Relaxed structures: amorphous In38Ga33Zn29 oxide

A learned potential made each cell by melting and quenching, and DFT then relaxed it at 0 K.

A cell of the glass, with its volume free (Ga14In16O57Zn12), relaxed in r2SCAN+rVV10:
99
Lattice="10.6998 0 0 0 10.6998 0 0 0 10.6998" pbc="T T T"
O 10.695 9.724 0.003
O 6.483 6.242 0.148
Ga 4.699 1.568 0.198
O 3.067 0.285 0.254
O 1.039 2.655 0.336
O 9.328 4.422 0.328
In 2.857 6.789 0.383
Ga 9.476 8.513 0.693
In 5.402 4.66 0.936
Ga 1.715 9.742 0.943
O 4.068 3.126 0.969
O 7.799 9.34 1.038
O 4.731 8.592 1.146
Zn 6.507 7.838 1.167
In 10.293 1.522 1.403
In 10.587 5.563 1.602
Ga 7.038 2.288 1.753
Zn 2.357 2.991 1.827
O 5.68 1.013 1.924
O 4.085 6.009 1.852
O 2.097 8.206 1.973
O 9.94 7.481 2.083
O 0.874 0.077 2.253
O 8.443 1.297 2.403
O 6.809 3.991 2.444
O 1.62 4.722 2.55
Ga 4.408 8.366 2.966
In 7.507 10.098 3.01
O 9.493 5.114 3.348
O 6.263 8.246 3.32
Ga 3.15 5.459 3.387
O 3.037 2.07 3.459
O 10.613 2.336 3.451
O 3.687 9.835 3.804
In 4.798 0.878 3.896
Ga 7.744 4.589 3.906
Zn 1.351 1.035 3.959
Zn 9.437 7.062 3.981
In 1.775 8.545 4.001
Zn 0.371 4.084 4.149
O 3.45 7.203 4.194
O 8.715 8.961 4.279
Zn 8.87 1.903 4.37
O 4.541 4.663 4.372
O 6.875 0.723 4.501
O 2.083 4.935 5.1
O 7.73 6.025 5.089
O 0.322 7.421 5.123
O 7.815 3.315 5.233
O 1.231 10.11 5.205
In 3.309 3.158 5.323
In 6.99 7.933 5.408
O 1.708 1.916 5.887
In 10.085 9.382 5.91
O 9.431 0.811 6.017
O 4.389 1.401 5.954
O 10.314 4.152 5.986
In 3.988 5.98 6.014
O 6.102 9.619 6.317
Zn 2.685 0.294 6.392
In 7.424 0.473 6.631
In 0.843 5.808 6.587
O 8.584 8.095 6.749
In 8.384 4.685 6.835
O 5.452 7.094 6.927
In 0.042 2.328 6.998
O 4.266 4.11 7.096
O 2.516 6.789 7.323
Ga 4.944 8.864 7.473
Zn 5.035 2.218 7.615
O 3.352 9.72 7.624
O 6.883 1.997 7.913
O 9.998 5.912 8.028
O 0.106 8.959 8
O 1.563 3.976 8.155
Zn 1.977 8.431 8.205
Ga 9.428 7.671 8.28
O 9.282 3.258 8.372
O 7.163 5.364 8.428
O 8.374 10.214 8.444
O 0.704 0.973 8.479
Ga 3.324 4.141 8.691
Ga 5.714 6.437 8.914
Ga 10.091 10.551 9.097
O 3.796 2.347 9.161
O 5.381 8.295 9.201
Ga 7.957 2.415 9.382
In 0.13 4.291 9.582
Zn 2.061 1.529 9.705
O 4.171 5.509 9.659
O 5.508 0.179 9.922
O 8.843 7.507 9.992
Zn 8.184 5.622 10.107
O 2.586 8.593 10.078
Zn 7.346 10.368 10.064
O 8.991 1.163 10.35
Ga 4.269 9.503 10.286
O 1.081 5.887 10.608
O 6.641 2.827 10.679

A cell of the glass, with its volume free (Ga14In16O57Zn12), relaxed in r2SCAN+rVV10:
99
Lattice="10.998 0 0 0 10.998 0 0 0 10.998" pbc="T T T"
O 6.874 2.114 0.013
Ga 10.689 1.41 0.207
O 8.482 4.706 0.547
O 1.956 8.341 0.634
O 10.757 10.621 0.592
In 3.313 9.955 0.704
O 5.121 0.066 0.773
Zn 6.34 9.451 0.831
O 5.604 4.962 0.91
O 6.918 7.56 0.962
O 9.548 7.897 0.988
Zn 5.084 6.81 1.226
O 3.153 6.023 1.331
O 2.243 3.262 1.417
O 0.318 5.599 1.403
O 7.808 10.71 1.451
O 4.596 2.45 1.595
Ga 4.041 4.355 1.728
O 4.63 8.637 1.697
O 10.515 2.389 1.77
Ga 7.144 4.371 1.766
O 2.362 0.168 2.148
Ga 0.56 3.931 2.081
In 6.468 1.14 2.241
Ga 8.275 7.125 2.166
In 9.609 9.856 2.161
In 1.475 7.181 2.277
Ga 3.137 1.776 2.512
O 6.935 2.984 2.986
O 7.75 5.607 3.072
O 0.409 9.049 3.098
O 4.539 4.758 3.477
O 8.706 8.402 3.475
Zn 4.894 9.218 3.51
Ga 1.623 10.353 3.749
In 10.3 1.894 3.895
O 0.683 3.587 3.876
O 5.905 10.916 3.898
O 9.021 0.196 4.004
O 3.747 1.9 4.27
Zn 5.384 3.241 4.251
O 1.602 6.788 4.306
O 3.103 9.375 4.282
O 1.058 0.918 4.503
Ga 8.356 4.934 4.739
O 6.08 8.221 4.692
O 9.917 5.915 4.756
In 10.43 7.918 4.756
O 8.949 3.155 4.899
Zn 3.667 5.599 4.876
In 7.675 9.601 4.887
In 0.683 5.008 5.463
Ga 2.345 8.141 5.496
In 4.866 0.544 5.726
In 2.094 2.365 5.743
O 2.672 4.334 5.797
O 0.873 9.143 5.837
O 6.01 2.451 5.924
In 8.188 1.536 6.019
O 7.164 5.194 6.141
O 3.687 7.069 6.103
Ga 5.199 8.072 6.29
O 9.192 8.713 6.259
O 7.055 10.859 6.47
O 10.101 1.007 6.704
O 4.591 9.763 6.823
Zn 10.544 10.211 6.847
O 3.17 1.097 6.975
O 0.602 3.393 6.97
O 0.562 6.398 7.041
Ga 6.674 3.705 7.157
O 8.119 2.688 7.799
O 6.223 7.843 7.781
In 10.144 7.54 7.979
Zn 7.082 6.212 8.121
In 6.294 9.903 8.21
In 10.342 2.379 8.272
Zn 0.784 4.967 8.368
Ga 3.391 0.559 8.703
O 10.431 9.5 8.651
O 6.411 4.516 8.783
O 5.259 0.511 8.993
O 8.64 6.737 9.144
O 10.104 4.285 9.303
O 2.191 4.741 9.673
O 0.377 7.054 9.82
O 2.551 10.273 9.755
O 0.878 1.96 9.912
O 3.578 2.082 9.895
In 8.047 3.576 9.852
O 9.279 1.643 10.023
O 7.329 9.682 9.982
In 0.637 9.205 10.247
Ga 2.195 3.116 10.429
Zn 8.259 8.042 10.464
Zn 7.971 0.406 10.551
Ga 5.177 1.58 10.622
Zn 10.024 5.769 10.723
Zn 1.988 6.33 10.7
